Relaxed structures from a DFT study of Si on Ge's site at the 90° Shockley partial in Ge (Fd-3m)

They can include metastable forms and reference structures, such as a clean host or a free molecule. Learned potentials proposed many of the starting structures, and made any amorphous part.

The defect in the dipole's cell (Ge575Si), relaxed in r2SCAN:
576
Lattice="19.6782 -19.7375 0.0104 21.9969 19.7375 -0.0297 0 0 16.0607" pbc="T T T"
Ge 20.505 -16.856 0.015
Ge 22.786 -16.017 0.013
Ge 15.735 -13.565 0.012
Ge 22.695 -13.559 0.009
Ge 18.054 -12.736 0.013
Ge 24.974 -12.693 0.007
Ge 11.005 -10.297 0.015
Ge 18.021 -10.269 0.01
Ge 24.948 -10.25 0.003
Ge 20.344 -9.449 0.007
Ge 20.375 -6.986 0.008
Ge 27.269 -6.992 -0.005
Ge 15.731 -6.159 0.002
Ge 22.699 -6.162 0.003
Ge 29.577 -6.192 0.017
Ge 8.611 -6.144 0.009
Ge 15.834 -3.689 0.002
Ge 22.805 -3.7 0.004
Ge 29.611 -3.746 0.026
Ge 3.828 -2.877 0.02
Ge 18.207 -2.878 0.001
Ge 25.137 -2.875 -0.006
Ge 18.522 -0.425 0.009
Ge 1.128 0.415 0.031
Ge 20.856 0.419 -0.011
Ge 35.526 2.818 0.004
Ge 7.673 2.918 -0.005
Ge 21.152 2.871 0.001
Ge 14.358 3.02 0.016
Ge 30.621 3.584 0.038
Ge 23.499 3.703 -0.001
Ge 37.828 3.706 -0.005
Ge 16.661 3.766 0.003
Ge 30.65 6.087 0.013
Ge 16.721 6.202 0.006
Ge 23.609 6.164 -0.002
Ge 32.998 6.934 -0.011
Ge 19.027 7.007 -0.002
Ge 25.951 6.974 0
Ge 25.981 9.443 -0.003
Ge 12.162 9.458 -0.015
Ge 19.048 9.454 0
Ge 14.463 10.255 0.021
Ge 21.351 10.281 -0.012
Ge 28.314 10.259 0.009
Ge 21.315 12.738 -0.01
Ge 28.289 12.738 -0.005
Ge 16.722 13.506 -0.016
Ge 23.619 13.564 -0.012
Ge 23.523 16.024 -0.013
Ge 18.897 16.83 -0.017
Ge 3.494 -0.414 0.081
Ge 7.95 0.45 0.072
Ge 14.434 12.687 0.056
Ge 31.922 -2.986 0.153
Ge 13.925 0.642 0.274
Ge 32.484 -0.644 0.682
Ge 11.605 0.65 1.304
Ge 34.794 -0.633 1.723
Ge 11.043 3.002 1.841
Ge 12.197 -6.082 1.943
Ge 12.233 -3.577 1.875
Ge 24.34 0.408 1.937
Ge 8.717 7.069 1.937
Ge 17.047 -16.855 2.022
Ge 19.34 -16.015 2.024
Ge 19.235 -13.557 2.018
Ge 26.125 -13.526 1.998
Ge 14.504 -12.796 2.018
Ge 21.538 -12.731 2.015
Ge 14.5 -10.298 2.01
Ge 21.503 -10.273 2.011
Ge 28.379 -10.247 1.982
Ge 16.839 -9.463 2.019
Ge 30.694 -9.494 2.001
Ge 9.837 -9.438 2.025
Ge 23.807 -9.438 2.012
Ge 30.684 -7.076 2.009
Ge 16.875 -6.983 2.022
Ge 23.834 -6.986 2.011
Ge 9.843 -6.927 2.012
Ge 19.22 -6.169 2.017
Ge 26.144 -6.167 2.003
Ge 5.033 -3.688 2.034
Ge 19.327 -3.702 2.021
Ge 26.236 -3.713 2.005
Ge 35.223 -3.021 2.009
Ge 21.677 -2.874 2.009
Ge 28.549 -2.911 2.042
Ge 7.355 -2.826 2.043
Ge 14.678 -2.816 1.987
Ge 21.968 -0.419 1.99
Ge 28.807 -0.449 1.96
Ge 17.492 0.424 2.038
Ge 39.368 0.417 1.986
Ge 4.264 2.887 2.014
Ge 17.718 2.881 2.015
Ge 24.658 2.861 1.994
Ge 34.173 3.529 2
Ge 27.053 3.645 1.989
Ge 20.041 3.706 2.01
Ge 6.509 3.769 1.98
Ge 13.272 3.899 1.997
Ge 27.128 6.127 1.996
Ge 34.16 6.052 1.992
Ge 20.146 6.163 2.006
Ge 13.299 6.304 2.01
Ge 29.491 6.92 2.037
Ge 15.609 7.035 2.014
Ge 22.465 6.995 2.005
Ge 29.506 9.425 2.014
Ge 15.613 9.462 2.025
Ge 22.499 9.457 2.004
Ge 17.905 10.28 2.008
Ge 24.82 10.28 2.002
Ge 17.866 12.724 2.006
Ge 24.795 12.747 2
Ge 20.153 13.554 2
Ge 27.115 13.58 2.002
Ge 20.052 16.004 1.991
Ge 22.33 16.846 1.992
Ge 22.017 19.308 2.002
Ge 32.972 -6.282 2.102
Ge 15.178 -0.384 2.085
Ge 4.669 0.435 2.088
Ge 31.712 2.761 2.113
Ge 32.957 -3.858 2.162
Ge 7.084 -0.355 2.196
Ge 31.102 0.353 2.415
Ge 11.741 -0.356 3.608
Ge 35.761 0.35 3.827
Ge 11.13 -2.765 3.91
Ge 38.176 -0.441 3.936
Ge 27.664 0.382 3.939
Ge 9.887 3.855 3.861
Ge 9.873 6.279 3.921
Ge 20.514 -16.851 4.031
Ge 22.792 -16.009 4.031
Ge 15.727 -13.584 4.02
Ge 22.691 -13.559 4.023
Ge 18.048 -12.751 4.023
Ge 24.978 -12.727 4.016
Ge 11.004 -10.304 4.029
Ge 18.021 -10.283 4.021
Ge 24.94 -10.283 4.015
Ge 20.343 -9.46 4.019
Ge 27.233 -9.465 3.997
Ge 13.333 -9.429 4.009
Ge 20.377 -6.998 4.019
Ge 27.234 -7.037 4.009
Ge 13.35 -6.924 3.986
Ge 29.545 -6.307 4.012
Ge 22.697 -6.165 4.017
Ge 8.682 -6.056 4.031
Ge 15.713 -6.13 4.027
Ge 29.571 -3.901 4.026
Ge 36.335 -3.774 4.044
Ge 22.801 -3.708 4.013
Ge 15.788 -3.648 4.034
Ge 8.669 -3.534 4.023
Ge 3.799 -2.888 4.031
Ge 18.184 -2.863 4.029
Ge 25.123 -2.882 4.009
Ge 3.475 -0.423 4.037
Ge 25.349 -0.424 3.986
Ge 1.149 0.424 4.011
Ge 20.874 0.417 4.033
Ge 28.163 2.813 4.036
Ge 35.488 2.822 3.98
Ge 14.293 2.909 3.981
Ge 21.165 2.872 4.014
Ge 7.621 3.017 4.014
Ge 16.606 3.712 4.018
Ge 23.514 3.7 4.002
Ge 37.81 3.684 3.989
Ge 16.699 6.166 4.02
Ge 23.621 6.167 4.006
Ge 32.998 6.923 4.011
Ge 19.009 6.984 4.013
Ge 25.967 6.979 4.001
Ge 12.161 7.073 4.014
Ge 19.038 9.435 4.011
Ge 12.156 9.491 4.022
Ge 26.001 9.459 4.004
Ge 14.47 10.245 4.043
Ge 21.34 10.269 4.017
Ge 28.339 10.294 4.013
Ge 21.306 12.726 4.009
Ge 28.337 12.791 4.005
Ge 16.72 13.522 4.025
Ge 23.608 13.553 4.006
Ge 23.503 16.01 3.999
Ge 18.903 16.843 4
Ge 18.501 -0.409 4.086
Ge 14.035 0.447 4.063
Ge 30.608 3.573 4.149
Ge 30.644 6.079 4.08
Ge 14.45 12.666 4.076
Ge 31.8 -3.005 4.182
Ge 8.049 0.628 4.3
Ge 31.238 -0.653 4.719
Ge 10.359 0.641 5.342
Ge 28.918 -0.645 5.749
Ge 39.35 0.409 5.941
Ge 10.922 2.982 5.87
Ge 17.018 -16.865 6.032
Ge 19.32 -16.029 6.036
Ge 19.224 -13.568 6.034
Ge 26.123 -13.51 6.039
Ge 14.553 -12.742 6.028
Ge 21.528 -12.742 6.032
Ge 14.526 -10.263 6.014
Ge 21.492 -10.285 6.03
Ge 28.385 -10.258 6
Ge 23.796 -9.457 6.022
Ge 30.685 -9.461 6.037
Ge 9.833 -9.445 6.038
Ge 16.86 -9.447 6.026
Ge 16.891 -6.977 6.022
Ge 23.816 -7.009 6.025
Ge 30.679 -7.04 6.045
Ge 9.842 -6.939 6.034
Ge 19.233 -6.166 6.025
Ge 26.122 -6.204 6.017
Ge 12.191 -6.091 6.01
Ge 26.182 -3.767 6.02
Ge 5.015 -3.711 6.028
Ge 19.342 -3.704 6.024
Ge 12.22 -3.588 5.985
Ge 28.485 -3.023 6.007
Ge 21.69 -2.873 6.022
Ge 35.171 -2.922 6.028
Ge 7.317 -2.823 6.019
Ge 34.893 -0.454 5.951
Ge 21.986 -0.42 6.034
Ge 24.319 0.427 6.016
Ge 4.27 2.9 6.028
Ge 17.706 2.874 6.028
Ge 24.633 2.881 6.024
Ge 13.232 3.744 5.998
Ge 20.037 3.699 6.019
Ge 27.007 3.686 6.021
Ge 34.315 3.663 6.025
Ge 6.52 3.793 6.043
Ge 34.23 6.14 6.014
Ge 13.267 6.189 6.006
Ge 20.143 6.161 6.02
Ge 27.109 6.156 6.021
Ge 8.732 7.047 5.956
Ge 15.575 6.99 6.029
Ge 22.468 6.984 6.016
Ge 15.599 9.43 6.047
Ge 22.498 9.446 6.026
Ge 29.491 9.451 6.032
Ge 17.903 10.247 6.024
Ge 24.82 10.264 6.014
Ge 17.87 12.688 6.017
Ge 24.788 12.732 6.01
Ge 20.151 13.548 6.018
Ge 27.106 13.56 6.011
Ge 20.06 16.008 6.012
Ge 22.339 16.851 6.008
Ge 22.038 19.318 5.981
Ge 32.978 -6.267 6.088
Ge 32.954 -3.846 6.142
Ge 14.633 -2.814 6.068
Ge 6.803 -0.385 6.129
Ge 4.5 0.432 6.068
Ge 17.321 0.43 6.095
Ge 31.991 2.798 6.137
Ge 29.464 6.962 6.053
Ge 14.895 -0.346 6.203
Ge 32.614 0.386 6.433
Ge 10.228 -0.39 7.62
Ge 10.85 -2.803 7.916
Ge 27.948 0.343 7.851
Ge 36.04 0.38 7.924
Ge 9.889 3.842 7.911
Ge 20.504 -16.855 8.045
Ge 22.786 -16.017 8.044
Ge 15.736 -13.565 8.042
Ge 22.695 -13.559 8.04
Ge 18.054 -12.736 8.044
Ge 24.974 -12.693 8.037
Ge 11.006 -10.297 8.046
Ge 18.022 -10.269 8.04
Ge 24.948 -10.25 8.033
Ge 13.344 -9.455 8.024
Ge 20.344 -9.449 8.038
Ge 27.25 -9.432 8.008
Ge 13.377 -6.966 8.001
Ge 20.375 -6.986 8.038
Ge 27.269 -6.992 8.025
Ge 15.732 -6.159 8.032
Ge 22.7 -6.162 8.034
Ge 29.576 -6.192 8.047
Ge 8.61 -6.145 8.04
Ge 36.323 -3.797 8.011
Ge 8.527 -3.668 8.028
Ge 15.834 -3.688 8.033
Ge 22.805 -3.7 8.035
Ge 18.207 -2.878 8.032
Ge 25.137 -2.876 8.025
Ge 18.522 -0.424 8.04
Ge 25.521 -0.431 7.958
Ge 38.344 -0.437 7.985
Ge 20.857 0.42 8.02
Ge 28.209 2.811 7.986
Ge 35.526 2.819 8.034
Ge 7.673 2.918 8.025
Ge 21.153 2.873 8.032
Ge 14.358 3.021 8.046
Ge 23.498 3.71 8.033
Ge 37.828 3.706 8.026
Ge 16.661 3.766 8.033
Ge 30.65 6.087 8.044
Ge 16.721 6.202 8.036
Ge 23.606 6.173 8.034
Ge 9.865 6.264 7.965
Ge 32.998 6.934 8.019
Ge 12.164 7.038 8.008
Ge 19.027 7.007 8.029
Ge 25.95 6.974 8.031
Ge 25.971 9.443 8.034
Ge 12.16 9.458 8.016
Ge 19.057 9.454 8.036
Ge 28.307 10.259 8.043
Ge 21.319 12.729 8.026
Ge 28.287 12.737 8.026
Ge 16.721 13.506 8.015
Ge 23.619 13.564 8.02
Ge 23.522 16.024 8.017
Ge 18.895 16.833 8.015
Ge 29.611 -3.746 8.056
Ge 3.828 -2.878 8.051
Ge 3.494 -0.414 8.112
Ge 1.128 0.415 8.061
Ge 7.95 0.449 8.102
Ge 30.622 3.584 8.069
Ge 14.459 10.255 8.053
Ge 21.37 10.267 8.057
Ge 14.433 12.687 8.087
Ge 31.922 -2.986 8.183
Ge 13.925 0.643 8.305
Ge 32.484 -0.644 8.712
Ge 11.605 0.65 9.334
Ge 34.794 -0.632 9.753
Ge 12.233 -3.577 9.905
Ge 11.043 3.002 9.871
Ge 19.235 -13.557 10.048
Ge 26.124 -13.526 10.029
Ge 14.505 -12.795 10.049
Ge 21.538 -12.731 10.045
Ge 14.501 -10.298 10.041
Ge 21.503 -10.273 10.042
Ge 28.377 -10.248 10.012
Ge 16.84 -9.463 10.05
Ge 30.691 -9.494 10.032
Ge 23.807 -9.438 10.042
Ge 30.683 -7.076 10.039
Ge 23.834 -6.986 10.041
Ge 9.843 -6.927 10.042
Ge 19.22 -6.169 10.048
Ge 26.144 -6.168 10.033
Ge 12.197 -6.082 9.973
Ge 26.236 -3.714 10.036
Ge 35.222 -3.021 10.039
Ge 21.677 -2.874 10.039
Ge 14.679 -2.814 10.017
Ge 21.968 -0.418 10.02
Ge 28.808 -0.449 9.99
Ge 24.34 0.409 9.967
Ge 39.368 0.419 10.017
Ge 4.264 2.886 10.045
Ge 17.722 2.887 10.045
Ge 24.658 2.862 10.024
Ge 34.173 3.53 10.03
Ge 27.053 3.646 10.019
Ge 20.046 3.714 10.041
Ge 6.508 3.769 10.01
Ge 13.272 3.899 10.027
Ge 27.127 6.127 10.026
Ge 34.16 6.052 10.023
Ge 20.153 6.173 10.037
Ge 13.299 6.304 10.041
Ge 15.609 7.035 10.044
Ge 22.466 7.038 10.035
Ge 8.716 7.068 9.967
Ge 29.505 9.425 10.044
Si 22.499 9.457 10.034
Ge 17.904 10.28 10.038
Ge 24.781 10.266 10.032
Ge 17.866 12.723 10.036
Ge 24.788 12.737 10.031
Ge 20.154 13.554 10.03
Ge 27.109 13.573 10.033
Ge 20.052 16.005 10.022
Ge 22.33 16.846 10.022
Ge 22.017 19.309 10.032
Ge 17.047 -16.854 10.052
Ge 19.341 -16.015 10.054
Ge 9.836 -9.438 10.056
Ge 16.875 -6.983 10.052
Ge 32.971 -6.281 10.132
Ge 5.029 -3.693 10.064
Ge 19.328 -3.701 10.051
Ge 28.549 -2.912 10.072
Ge 7.352 -2.83 10.073
Ge 15.179 -0.383 10.115
Ge 4.668 0.434 10.118
Ge 17.494 0.428 10.069
Ge 31.712 2.761 10.144
Ge 29.49 6.92 10.068
Ge 15.612 9.462 10.056
Ge 32.956 -3.858 10.192
Ge 7.082 -0.357 10.227
Ge 31.102 0.353 10.446
Ge 11.741 -0.356 11.638
Ge 11.13 -2.765 11.94
Ge 35.76 0.351 11.857
Ge 9.887 3.855 11.892
Ge 24.978 -12.727 12.047
Ge 24.94 -10.283 12.045
Ge 20.343 -9.46 12.05
Ge 27.232 -9.465 12.028
Ge 13.334 -9.429 12.039
Ge 20.377 -6.998 12.049
Ge 27.234 -7.038 12.04
Ge 13.35 -6.924 12.016
Ge 29.544 -6.307 12.043
Ge 22.697 -6.166 12.047
Ge 22.802 -3.708 12.043
Ge 25.124 -2.883 12.038
Ge 25.35 -0.426 12.015
Ge 38.175 -0.44 11.965
Ge 1.149 0.424 12.041
Ge 27.664 0.382 11.968
Ge 35.488 2.822 12.01
Ge 14.294 2.909 12.011
Ge 21.165 2.874 12.044
Ge 7.621 3.016 12.044
Ge 16.607 3.712 12.048
Ge 23.512 3.707 12.029
Ge 37.81 3.684 12.019
Ge 16.699 6.166 12.05
Ge 23.618 6.176 12.031
Ge 9.873 6.278 11.951
Ge 32.998 6.923 12.041
Ge 19.008 6.985 12.042
Ge 25.966 6.98 12.032
Ge 12.16 7.073 12.045
Ge 19.046 9.435 12.035
Ge 25.99 9.459 12.028
Ge 21.359 10.256 12.008
Ge 28.332 10.293 12.039
Ge 21.308 12.718 12.033
Ge 28.335 12.79 12.035
Ge 23.607 13.553 12.035
Ge 23.502 16.01 12.029
Ge 18.901 16.846 12.028
Ge 20.513 -16.851 12.061
Ge 22.792 -16.009 12.062
Ge 15.727 -13.584 12.051
Ge 22.691 -13.559 12.053
Ge 18.048 -12.751 12.053
Ge 11.005 -10.304 12.058
Ge 18.022 -10.283 12.051
Ge 8.68 -6.057 12.061
Ge 15.713 -6.13 12.057
Ge 29.571 -3.902 12.056
Ge 36.335 -3.773 12.073
Ge 15.789 -3.648 12.064
Ge 8.668 -3.535 12.053
Ge 3.799 -2.888 12.061
Ge 18.184 -2.862 12.059
Ge 3.475 -0.424 12.067
Ge 18.501 -0.408 12.116
Ge 14.035 0.447 12.094
Ge 20.874 0.418 12.063
Ge 28.164 2.813 12.066
Ge 30.644 6.079 12.11
Ge 12.153 9.491 12.052
Ge 14.467 10.245 12.071
Ge 14.449 12.666 12.106
Ge 16.719 13.522 12.054
Ge 31.8 -3.005 12.213
Ge 30.609 3.573 12.179
Ge 8.049 0.627 12.33
Ge 31.238 -0.653 12.75
Ge 10.359 0.641 13.372
Ge 28.917 -0.645 13.779
Ge 10.922 2.982 13.9
Ge 14.526 -10.263 14.044
Ge 28.385 -10.258 14.031
Ge 26.122 -6.204 14.048
Ge 12.191 -6.091 14.04
Ge 12.22 -3.588 14.015
Ge 28.485 -3.023 14.038
Ge 7.316 -2.823 14.05
Ge 34.893 -0.454 13.982
Ge 24.319 0.427 14.043
Ge 39.35 0.409 13.972
Ge 24.633 2.881 14.049
Ge 13.232 3.744 14.028
Ge 20.037 3.699 14.049
Ge 34.23 6.14 14.044
Ge 13.268 6.189 14.036
Ge 20.143 6.161 14.049
Ge 8.732 7.047 13.986
Ge 22.468 6.984 14.045
Ge 22.498 9.446 14.037
Ge 17.903 10.247 14.046
Ge 24.819 10.264 14.044
Ge 17.87 12.688 14.046
Ge 24.788 12.732 14.039
Ge 20.151 13.548 14.04
Ge 27.106 13.56 14.041
Ge 20.06 16.008 14.037
Ge 22.339 16.85 14.038
Ge 22.037 19.317 14.012
Ge 17.018 -16.865 14.063
Ge 19.32 -16.029 14.067
Ge 19.224 -13.568 14.065
Ge 26.123 -13.51 14.069
Ge 14.553 -12.742 14.058
Ge 21.528 -12.742 14.063
Ge 21.492 -10.285 14.061
Ge 23.796 -9.457 14.053
Ge 30.685 -9.461 14.068
Ge 9.833 -9.445 14.066
Ge 16.86 -9.447 14.056
Ge 16.891 -6.977 14.053
Ge 23.816 -7.009 14.055
Ge 30.68 -7.04 14.075
Ge 9.842 -6.939 14.064
Ge 32.978 -6.267 14.118
Ge 19.233 -6.166 14.055
Ge 26.182 -3.768 14.051
Ge 5.015 -3.711 14.058
Ge 19.342 -3.704 14.054
Ge 21.69 -2.873 14.052
Ge 35.171 -2.922 14.058
Ge 14.633 -2.814 14.098
Ge 21.985 -0.42 14.064
Ge 4.5 0.432 14.098
Ge 17.321 0.43 14.126
Ge 4.27 2.9 14.058
Ge 17.705 2.874 14.058
Ge 27.007 3.686 14.05
Ge 34.315 3.663 14.056
Ge 6.52 3.793 14.073
Ge 27.109 6.156 14.051
Ge 15.575 6.99 14.058
Ge 29.464 6.962 14.082
Ge 15.6 9.43 14.072
Ge 29.492 9.451 14.057
Ge 32.954 -3.845 14.172
Ge 6.803 -0.385 14.159
Ge 14.894 -0.346 14.233
Ge 31.991 2.798 14.168
Ge 32.614 0.385 14.464
Ge 10.229 -0.389 15.65
Ge 10.851 -2.802 15.946
Ge 27.947 0.343 15.881
Ge 9.889 3.843 15.942
Ge 27.25 -9.432 16.039
Ge 13.376 -6.966 16.031
Ge 36.324 -3.798 16.041
Ge 25.52 -0.43 15.987
Ge 38.344 -0.439 16.015
Ge 36.041 0.379 15.955
Ge 28.208 2.811 16.016
Ge 9.866 6.264 15.995
Ge 12.165 7.038 16.039
Ge 13.343 -9.455 16.054
Ge 8.527 -3.668 16.058
